Relaxed crystal structures

HoWSiB2 (P21/m), relaxed in r2SCAN:
{"group": "P2_1/m", "cell": {"a": 5.568, "b": 3.259, "c": 7.396, "beta": 105.34}, "sites": [["Ho", "2e", 0.1604, 0.25, 0.2349], ["W", "2e", 0.3207, 0.25, 0.6964], ["Si", "2e", 0.6611, 0.25, 0.028], ["B", "2e", 0.5871, 0.25, 0.5038], ["B", "2e", 0.9176, 0.25, 0.5098]]}

TiWB4 (P6/mmm), relaxed in r2SCAN:
{"group": "P6/mmm", "cell": {"a": 3.04, "c": 6.427}, "sites": [["Ti", "1a", 0, 0, 0], ["W", "1b", 0, 0, 0.5], ["B", "4h", "1/3", "2/3", 0.2449]]}

Ti3B6H (P31m), relaxed in r2SCAN:
{"group": "P31m", "cell": {"a": 5.289, "c": 3.251}, "sites": [["Ti", "3c", 0.3405, 0, 0], ["B", "1a", 0, 0, 0.4941], ["B", "2b", "1/3", "2/3", 0.5007], ["B", "3c", 0.6636, 0, 0.5061], ["H", "1a", 0, 0, 0.057]]}

Ti2WB6 (R-3m), relaxed in r2SCAN:
{"group": "R-3m", "cell": {"a": 5.265, "c": 9.567}, "sites": [["W", "3a", 0, 0, 0], ["Ti", "6c", 0, 0, 0.3337], ["B", "18g", 0.332, 0, 0.5]]}

TiWAlB6 (R3m), relaxed in r2SCAN:
{"group": "R3m", "cell": {"a": 5.19, "c": 9.807}, "sites": [["W", "3a", 0, 0, 0], ["Ti", "3a", 0, 0, 0.3319], ["Al", "3a", 0, 0, 0.6631], ["B", "18c", 0.331, -0.0019, 0.4987]]}

Hf2WB6 (R-3m), relaxed in r2SCAN:
{"group": "R-3m", "cell": {"a": 5.365, "c": 10.219}, "sites": [["W", "3a", 0, 0, 0], ["Hf", "6c", 0, 0, 0.3354], ["B", "18g", 0.3342, 0, 0.5]]}

TiTaWB6 (R3m), relaxed in r2SCAN:
{"group": "R3m", "cell": {"a": 5.291, "c": 9.756}, "sites": [["W", "3a", 0, 0, 0], ["Ti", "3a", 0, 0, 0.3351], ["Ta", "3a", 0, 0, 0.6638], ["B", "18c", 0.3338, 0.0012, 0.4994]]}

ScWB4 (Immm), relaxed in r2SCAN:
{"group": "Immm", "cell": {"a": 3.078, "b": 5.291, "c": 6.672}, "sites": [["W", "2a", 0, 0, 0], ["Sc", "2c", 0.5, 0.5, 0], ["B", "8l", 0, 0.3357, 0.2484]]}

Ti4B4H (Pmm2), relaxed in r2SCAN:
{"group": "Pmm2", "cell": {"a": 3.056, "b": 3.265, "c": 8.648}, "sites": [["Ti", "1a", 0, 0, 0.147], ["Ti", "1b", 0, 0.5, 0.6385], ["Ti", "1c", 0.5, 0, 0.8607], ["Ti", "1d", 0.5, 0.5, 0.3518], ["B", "1a", 0, 0, 0.4369], ["B", "1b", 0, 0.5, 0.9533], ["B", "1c", 0.5, 0, 0.5445], ["B", "1d", 0.5, 0.5, 0.0604], ["H", "1a", 0, 0, 0.7447]]}

Ti2WB6 (C2/m), relaxed in r2SCAN:
{"group": "C2/m", "cell": {"a": 8.282, "b": 3.041, "c": 6.152, "beta": 98.02}, "sites": [["W", "2a", 0, 0, 0], ["Ti", "4i", 0.333, 0, 0.3314], ["B", "4i", 0.2765, 0, 0.9421], ["B", "4i", 0.6142, 0, 0.2826], ["B", "4i", 0.943, 0, 0.6083]]}

Ti2WB6 (R3m), relaxed in r2SCAN:
{"group": "R3m", "cell": {"a": 3.003, "c": 30.921}, "sites": [["Ti", "3a", 0, 0, 0], ["Ti", "3a", 0, 0, 0.1039], ["W", "3a", 0, 0, 0.2086], ["B", "3a", 0, 0, 0.7175], ["B", "3a", 0, 0, 0.385], ["B", "3a", 0, 0, 0.8227], ["B", "3a", 0, 0, 0.4889], ["B", "3a", 0, 0, 0.2788], ["B", "3a", 0, 0, 0.9271]]}
